Relaxed structures from a DFT study of interstitial Si at the 30° Shockley partial in Si (Fd-3m)

They can include metastable forms and reference structures, such as a clean host or a free molecule. Learned potentials proposed many of the starting structures, and made any amorphous part.

The defect in the dipole's cell (Si577), relaxed in r2SCAN:
577
Lattice="20.5541 -18.8822 0.9265 19.5229 18.8822 -0.7957 0 0 15.3992" pbc="T T T"
Si 11.987 6.641 -0.264
Si 12.002 9.018 -0.301
Si 27.566 9.828 -0.271
Si 25.377 6.681 -0.191
Si 25.359 9.028 -0.19
Si 14.242 9.798 -0.181
Si 16.548 3.529 -0.088
Si 16.5 5.885 -0.146
Si 23.169 5.887 -0.136
Si 18.725 6.666 -0.124
Si 18.709 9.023 -0.129
Si 20.931 9.808 -0.131
Si 14.278 12.163 -0.144
Si 20.942 12.164 -0.094
Si 16.517 12.949 -0.089
Si 23.16 12.953 -0.128
Si 23.197 15.308 -0.057
Si 16.6 15.306 0.008
Si 18.83 16.107 0.01
Si 12.376 -0.412 0.139
Si 14.548 0.387 0.063
Si 25.723 -2.737 0.246
Si 12.419 -2.779 0.264
Si 28.095 -6.674 0.418
Si 10.287 -6.034 0.433
Si 10.282 -3.726 0.436
Si 8.047 -6.723 0.554
Si 30.382 -6.014 0.597
Si 5.879 -2.771 0.674
Si 30.659 -3.712 0.753
Si 5.95 -0.39 0.852
Si 3.786 0.411 0.947
Si 32.808 -2.797 1.054
Si 39.552 -0.405 1.079
Si 37.359 0.397 1.135
Si 4.062 2.765 1.166
Si 6.33 3.529 1.246
Si 32.848 -0.414 1.319
Si 6.375 5.892 1.322
Si 33.116 3.606 1.432
Si 33.131 5.945 1.474
Si 8.626 6.64 1.525
Si 30.912 2.858 1.622
Si 28.699 6.716 1.591
Si 28.687 9.055 1.622
Si 10.903 9.774 1.63
Si 9.183 -0.624 1.717
Si 10.947 2.693 1.682
Si 26.546 3.542 1.747
Si 13.137 5.873 1.69
Si 26.503 5.897 1.714
Si 24.251 9.806 1.745
Si 28.866 -0.406 1.841
Si 24.346 2.746 1.827
Si 13.172 3.512 1.763
Si 19.84 5.882 1.809
Si 15.369 6.661 1.766
Si 22.056 6.667 1.792
Si 15.364 9.021 1.758
Si 22.037 9.02 1.789
Si 17.594 9.806 1.797
Si 17.617 12.164 1.838
Si 24.253 12.154 1.779
Si 19.844 12.954 1.844
Si 24.472 0.392 1.905
Si 17.676 2.743 1.858
Si 19.892 3.527 1.856
Si 19.905 15.31 1.929
Si 22.124 16.111 1.896
Si 15.592 -0.401 2.037
Si 22.267 -0.399 1.955
Si 11.243 0.367 2.035
Si 17.796 0.39 1.994
Si 17.961 -16.115 2.1
Si 20.187 -15.319 2.082
Si 20.166 -3.536 2.105
Si 15.72 -2.755 2.123
Si 22.379 -2.751 2.107
Si 20.237 -12.962 2.151
Si 15.819 -12.159 2.203
Si 22.468 -12.178 2.168
Si 15.819 -9.81 2.227
Si 22.486 -9.819 2.195
Si 18.035 -9.027 2.191
Si 24.719 -9.04 2.243
Si 18.012 -6.675 2.176
Si 24.71 -6.678 2.217
Si 13.568 -5.906 2.24
Si 20.228 -5.891 2.165
Si 13.523 -3.553 2.189
Si 26.935 -3.534 2.175
Si 30.909 0.595 2.24
Si 11.386 -9.065 2.343
Si 26.944 -5.894 2.302
Si 9.167 -2.883 2.328
Si 29.18 -2.729 2.265
Si 29.208 -9.862 2.415
Si 11.373 -6.727 2.368
Si 31.502 -6.752 2.548
Si 6.941 -5.952 2.499
Si 6.96 -3.615 2.55
Si 33.743 -5.943 2.721
Si 7.254 0.366 2.701
Si 33.918 -3.589 2.916
Si 36.127 -2.781 2.907
Si 2.717 -0.403 2.867
Si 0.527 0.401 2.923
Si 36.307 -0.415 3.068
Si 34.141 0.386 3.15
Si 7.475 2.705 3.155
Si 34.204 2.766 3.31
Si 32.025 6.715 3.416
Si 9.745 3.429 3.54
Si 29.794 3.707 3.509
Si 9.753 5.818 3.486
Si 29.786 6.018 3.524
Si 11.996 6.62 3.602
Si 25.39 6.678 3.647
Si 12.012 8.989 3.577
Si 27.58 9.814 3.574
Si 27.71 0.376 3.749
Si 14.313 2.734 3.729
Si 27.657 2.753 3.663
Si 16.493 5.88 3.707
Si 23.18 5.885 3.709
Si 18.718 6.666 3.727
Si 18.707 9.022 3.723
Si 25.367 9.028 3.654
Si 14.246 9.789 3.684
Si 20.93 9.81 3.719
Si 14.279 12.154 3.728
Si 23.167 12.959 3.72
Si 21.022 2.743 3.786
Si 16.539 3.524 3.763
Si 23.23 3.53 3.751
Si 20.947 12.167 3.757
Si 16.516 12.944 3.776
Si 23.218 15.315 3.794
Si 18.951 -0.396 3.907
Si 25.53 -0.402 3.869
Si 14.432 0.385 3.944
Si 21.155 0.39 3.877
Si 16.617 15.301 3.898
Si 18.834 16.106 3.886
Si 21.274 -16.113 4.001
Si 16.886 -15.312 4.049
Si 23.516 -15.32 4.025
Si 16.841 -3.541 4.047
Si 23.534 -3.541 4.04
Si 19.046 -2.75 4.018
Si 12.22 -0.429 4.045
Si 16.917 -12.956 4.111
Si 23.574 -12.961 4.097
Si 19.136 -12.171 4.085
Si 19.145 -9.815 4.112
Si 21.369 -9.032 4.116
Si 21.349 -6.676 4.097
Si 16.9 -5.893 4.101
Si 23.576 -5.897 4.124
Si 12.41 -2.775 4.119
Si 25.762 -2.749 4.064
Si 25.817 -12.187 4.163
Si 12.506 -9.835 4.239
Si 25.845 -9.819 4.184
Si 14.711 -9.03 4.161
Si 14.69 -6.681 4.152
Si 28.087 -9.042 4.305
Si 28.101 -6.661 4.255
Si 10.243 -5.914 4.289
Si 10.222 -3.553 4.298
Si 30.371 -3.455 4.282
Si 8.045 -6.723 4.404
Si 30.344 -5.849 4.371
Si 5.92 -2.789 4.52
Si 6.13 -0.427 4.641
Si 32.66 -2.743 4.724
Si 30.939 0.605 4.694
Si 3.923 0.394 4.752
Si 32.993 -0.403 5.039
Si 39.504 -0.405 4.976
Si 37.313 0.401 5.045
Si 4.081 2.758 5.007
Si 6.344 3.521 5.08
Si 33.132 3.613 5.25
Si 6.384 5.889 5.163
Si 30.931 2.861 5.345
Si 33.138 5.951 5.318
Si 8.631 6.645 5.37
Si 10.92 2.677 5.548
Si 28.693 6.726 5.482
Si 28.685 9.062 5.492
Si 10.878 9.838 5.45
Si 28.978 -0.361 5.629
Si 13.159 3.49 5.624
Si 26.54 3.545 5.586
Si 13.132 5.853 5.554
Si 26.497 5.901 5.564
Si 15.364 6.649 5.623
Si 22.057 6.667 5.633
Si 15.365 9.01 5.615
Si 22.037 9.019 5.635
Si 24.248 9.81 5.585
Si 24.249 12.155 5.628
Si 17.678 2.744 5.702
Si 24.341 2.747 5.681
Si 19.892 3.53 5.698
Si 19.841 5.883 5.653
Si 17.595 9.799 5.652
Si 17.62 12.158 5.694
Si 19.848 12.951 5.696
Si 22.137 16.11 5.748
Si 15.624 -0.403 5.838
Si 22.245 -0.4 5.828
Si 17.818 0.392 5.809
Si 24.443 0.392 5.791
Si 19.916 15.308 5.788
Si 20.184 -15.315 5.942
Si 20.173 -3.537 5.949
Si 22.391 -2.753 5.943
Si 17.957 -16.112 5.963
Si 20.236 -12.958 6.005
Si 15.825 -12.155 6.048
Si 22.465 -12.171 6.022
Si 22.487 -9.812 6.046
Si 18.037 -9.025 6.041
Si 18.012 -6.673 6.029
Si 20.229 -5.891 6.015
Si 13.526 -3.557 6.036
Si 26.923 -3.509 6.037
Si 15.72 -2.756 5.96
Si 11.086 0.346 5.987
Si 15.821 -9.806 6.077
Si 24.721 -9.031 6.095
Si 24.716 -6.668 6.065
Si 13.573 -5.909 6.081
Si 26.951 -5.876 6.143
Si 29.161 -2.687 6.108
Si 11.386 -9.066 6.167
Si 11.377 -6.73 6.168
Si 29.204 -9.853 6.259
Si 31.45 -6.658 6.347
Si 9.144 -2.872 6.306
Si 6.937 -5.955 6.352
Si 6.946 -3.619 6.429
Si 33.697 -5.903 6.557
Si 33.738 -3.534 6.681
Si 36.003 -2.767 6.721
Si 2.782 -0.402 6.668
Si 0.589 0.401 6.739
Si 7.089 0.396 6.655
Si 36.158 -0.4 6.95
Si 9.139 -0.621 6.963
Si 33.949 0.42 7.049
Si 7.446 2.726 7.025
Si 34.157 2.784 7.164
Si 29.843 3.561 7.34
Si 9.745 5.829 7.337
Si 32.028 6.722 7.262
Si 9.731 3.441 7.396
Si 29.826 5.918 7.363
Si 11.983 6.649 7.441
Si 11.991 9.031 7.404
Si 27.566 9.83 7.422
Si 27.651 2.784 7.508
Si 25.369 6.698 7.481
Si 25.356 9.039 7.495
Si 14.233 9.808 7.521
Si 27.835 0.437 7.557
Si 14.331 2.728 7.577
Si 21.008 2.745 7.632
Si 16.549 3.526 7.613
Si 23.214 3.536 7.595
Si 16.503 5.881 7.557
Si 23.167 5.889 7.556
Si 18.727 6.664 7.578
Si 18.713 9.02 7.575
Si 20.934 9.806 7.57
Si 14.254 12.177 7.559
Si 20.946 12.162 7.609
Si 16.497 12.954 7.614
Si 23.163 12.952 7.574
Si 25.625 -0.387 7.694
Si 21.101 0.391 7.727
Si 16.54 15.314 7.715
Si 23.207 15.307 7.651
Si 18.792 16.107 7.716
Si 21.289 -16.113 7.847
Si 12.377 -0.413 7.838
Si 18.901 -0.398 7.762
Si 14.549 0.383 7.764
Si 16.86 -15.317 7.904
Si 23.529 -15.321 7.867
Si 23.58 -12.961 7.941
Si 19.13 -12.173 7.937
Si 21.352 -6.674 7.946
Si 16.829 -3.539 7.891
Si 23.522 -3.532 7.888
Si 19.032 -2.751 7.855
Si 25.748 -2.737 7.916
Si 16.907 -12.959 7.963
Si 25.823 -12.191 8.008
Si 19.144 -9.816 7.962
Si 25.845 -9.821 8.031
Si 14.706 -9.032 8.011
Si 21.368 -9.031 7.967
Si 14.68 -6.683 8.004
Si 16.89 -5.892 7.951
Si 23.578 -5.89 7.971
Si 12.42 -2.779 7.963
Si 12.492 -9.815 8.088
Si 28.088 -6.654 8.104
Si 10.289 -6.034 8.132
Si 10.284 -3.726 8.136
Si 30.326 -3.427 8.122
Si 28.083 -9.037 8.153
Si 30.32 -5.824 8.226
Si 8.049 -6.722 8.251
Si 5.887 -2.771 8.379
Si 32.59 -2.716 8.604
Si 5.953 -0.39 8.554
Si 3.79 0.412 8.65
Si 39.548 -0.407 8.782
Si 37.355 0.393 8.841
Si 4.064 2.767 8.868
Si 6.331 3.532 8.947
Si 32.827 -0.368 8.986
Si 6.375 5.896 9.022
Si 33.114 3.621 9.124
Si 33.132 5.956 9.171
Si 8.624 6.647 9.223
Si 30.898 2.905 9.31
Si 28.695 6.731 9.285
Si 28.687 9.066 9.319
Si 10.87 9.846 9.3
Si 9.185 -0.625 9.418
Si 10.948 2.693 9.382
Si 26.507 3.614 9.402
Si 13.138 5.874 9.386
Si 26.484 5.949 9.39
Si 24.254 9.803 9.442
Si 24.332 2.759 9.516
Si 13.173 3.511 9.462
Si 19.843 5.88 9.508
Si 15.368 6.664 9.465
Si 22.059 6.666 9.489
Si 15.361 9.026 9.453
Si 22.04 9.018 9.488
Si 17.592 9.808 9.495
Si 17.61 12.167 9.533
Si 24.257 12.151 9.477
Si 19.84 12.954 9.542
Si 22.242 -0.393 9.64
Si 28.811 -0.315 9.572
Si 24.44 0.402 9.587
Si 17.678 2.741 9.558
Si 19.893 3.526 9.554
Si 19.893 15.311 9.621
Si 22.117 16.109 9.593
Si 15.594 -0.404 9.737
Si 11.245 0.367 9.736
Si 17.797 0.389 9.692
Si 17.959 -16.117 9.802
Si 20.186 -15.319 9.784
Si 20.148 -3.537 9.787
Si 15.723 -2.756 9.821
Si 22.352 -2.746 9.772
Si 20.237 -12.961 9.852
Si 15.821 -12.153 9.902
Si 22.467 -12.177 9.869
Si 15.82 -9.805 9.926
Si 22.484 -9.817 9.895
Si 18.036 -9.025 9.889
Si 24.717 -9.037 9.943
Si 18.012 -6.674 9.874
Si 24.704 -6.673 9.916
Si 13.57 -5.904 9.939
Si 20.227 -5.89 9.861
Si 13.525 -3.552 9.889
Si 26.878 -3.514 9.892
Si 29.091 -2.651 9.929
Si 30.888 0.651 9.905
Si 11.388 -9.061 10.042
Si 26.935 -5.88 9.995
Si 9.173 -2.884 10.03
Si 29.198 -9.852 10.108
Si 11.375 -6.724 10.068
Si 31.437 -6.647 10.2
Si 6.945 -5.955 10.199
Si 6.967 -3.617 10.251
Si 33.688 -5.905 10.405
Si 7.258 0.367 10.401
Si 33.679 -3.545 10.557
Si 35.973 -2.775 10.579
Si 2.716 -0.404 10.566
Si 0.525 0.4 10.623
Si 36.276 -0.42 10.76
Si 34.115 0.393 10.841
Si 7.477 2.707 10.854
Si 34.191 2.772 11.002
Si 32.028 6.724 11.116
Si 9.747 3.432 11.238
Si 29.781 3.743 11.202
Si 9.753 5.823 11.181
Si 29.784 6.046 11.222
Si 11.999 9.019 11.242
Si 27.6 2.895 11.319
Si 11.99 6.641 11.283
Si 25.387 6.686 11.35
Si 27.582 9.813 11.277
Si 27.582 0.574 11.36
Si 14.317 2.733 11.427
Si 16.495 5.88 11.404
Si 23.179 5.888 11.41
Si 18.721 6.664 11.426
Si 18.709 9.022 11.419
Si 25.366 9.033 11.357
Si 14.236 9.808 11.368
Si 20.932 9.808 11.417
Si 14.259 12.176 11.404
Si 23.17 12.954 11.419
Si 21.021 2.745 11.486
Si 16.542 3.523 11.463
Si 23.227 3.535 11.451
Si 20.948 12.165 11.452
Si 16.5 12.953 11.463
Si 23.22 15.311 11.487
Si 18.948 -0.396 11.607
Si 25.478 -0.374 11.554
Si 14.437 0.383 11.644
Si 21.15 0.392 11.577
Si 16.558 15.312 11.55
Si 18.795 16.108 11.558
Si 21.272 -16.114 11.701
Si 16.877 -15.312 11.746
Si 23.515 -15.321 11.725
Si 16.843 -3.54 11.746
Si 23.454 -3.538 11.715
Si 19.048 -2.749 11.714
Si 25.648 -2.735 11.734
Si 12.224 -0.43 11.745
Si 16.914 -12.956 11.81
Si 23.572 -12.962 11.797
Si 19.133 -12.172 11.785
Si 19.141 -9.816 11.812
Si 21.364 -9.034 11.816
Si 21.343 -6.678 11.797
Si 16.901 -5.892 11.801
Si 23.566 -5.894 11.822
Si 12.415 -2.775 11.821
Si 25.815 -12.188 11.863
Si 12.509 -9.829 11.939
Si 25.838 -9.821 11.884
Si 14.713 -9.026 11.861
Si 14.692 -6.678 11.853
Si 30.258 -3.451 11.898
Si 28.079 -9.045 12.005
Si 28.078 -6.666 11.95
Si 10.245 -5.914 11.991
Si 10.227 -3.553 12.001
Si 8.047 -6.724 12.106
Si 30.304 -5.836 12.093
Si 5.921 -2.79 12.216
Si 6.131 -0.428 12.339
Si 30.909 0.63 12.332
Si 3.924 0.393 12.45
Si 32.574 -2.685 12.564
Si 32.952 -0.368 12.744
Si 39.491 -0.406 12.668
Si 37.297 0.396 12.735
Si 4.082 2.757 12.706
Si 6.345 3.52 12.779
Si 33.121 3.607 12.949
Si 6.385 5.888 12.862
Si 30.911 2.869 13.032
Si 33.134 5.946 13.019
Si 8.632 6.644 13.067
Si 10.886 9.828 13.138
Si 28.827 -0.18 13.15
Si 10.921 2.679 13.246
Si 13.129 5.862 13.239
Si 28.695 6.726 13.192
Si 28.687 9.062 13.198
Si 28.706 -2.464 13.347
Si 13.158 3.496 13.316
Si 26.528 3.571 13.303
Si 26.492 5.918 13.276
Si 15.363 6.655 13.314
Si 22.059 6.666 13.337
Si 15.36 9.017 13.3
Si 22.037 9.019 13.336
Si 17.593 9.802 13.343
Si 24.251 9.803 13.294
Si 24.25 12.15 13.331
Si 17.681 2.744 13.404
Si 24.336 2.757 13.385
Si 19.896 3.528 13.403
Si 19.843 5.882 13.355
Si 17.618 12.162 13.378
Si 19.846 12.952 13.387
Si 22.129 16.109 13.431
Si 15.628 -0.402 13.541
Si 22.235 -0.397 13.533
Si 17.823 0.392 13.514
Si 24.428 0.403 13.497
Si 19.904 15.31 13.46
Si 20.176 -15.319 13.639
Si 17.947 -16.116 13.658
Si 20.231 -12.962 13.704
Si 15.821 -12.157 13.748
Si 22.46 -12.176 13.722
Si 22.48 -9.818 13.746
Si 18.035 -9.027 13.742
Si 18.01 -6.674 13.73
Si 20.226 -5.891 13.717
Si 13.531 -3.556 13.739
Si 26.714 -3.556 13.702
Si 20.163 -3.536 13.655
Si 15.727 -2.755 13.664
Si 22.374 -2.75 13.651
Si 11.086 0.347 13.686
Si 15.82 -9.808 13.777
Si 24.713 -9.04 13.796
Si 24.702 -6.677 13.769
Si 13.575 -5.908 13.782
Si 26.943 -5.905 13.849
Si 11.387 -9.066 13.869
Si 11.378 -6.73 13.87
Si 29.207 -9.855 13.955
Si 31.467 -6.674 14.04
Si 9.143 -2.873 14.006
Si 6.937 -5.957 14.053
Si 6.944 -3.62 14.127
Si 33.715 -5.907 14.258
Si 30.74 -2.311 14.332
Si 33.805 -3.546 14.423
Si 36.045 -2.766 14.428
Si 2.778 -0.403 14.362
Si 0.584 0.399 14.431
Si 7.089 0.395 14.353
Si 36.15 -0.398 14.648
Si 9.139 -0.621 14.661
Si 7.446 2.725 14.723
Si 33.931 0.406 14.764
Si 34.147 2.772 14.867
Si 9.746 5.828 15.035
Si 32.027 6.714 14.965
Si 9.731 3.44 15.094
Si 29.848 3.537 15.051
Si 29.829 5.901 15.069
Si 27.842 0.415 15.242
Si 27.653 2.765 15.21
Si 14.329 2.733 15.274
Si 21.014 2.743 15.339
Si 23.22 3.535 15.307
Si 25.626 -0.387 15.39
Si 21.11 0.389 15.442
Si 21.286 -16.115 15.543
Si 18.907 -0.398 15.47
Si 16.852 -15.323 15.601
Si 23.527 -15.324 15.565
Si 23.579 -12.965 15.64
Si 19.126 -12.177 15.637
Si 21.349 -6.676 15.648
Si 16.834 -3.539 15.599
Si 23.505 -3.534 15.603
Si 19.04 -2.751 15.57
Si 16.903 -12.964 15.662
Si 25.822 -12.197 15.707
Si 19.141 -9.819 15.663
Si 25.844 -9.829 15.731
Si 14.705 -9.034 15.712
Si 21.365 -9.034 15.668
Si 14.68 -6.684 15.705
Si 16.89 -5.892 15.653
Si 23.575 -5.892 15.677
Si 12.491 -9.821 15.79
Si 28.086 -9.053 15.854
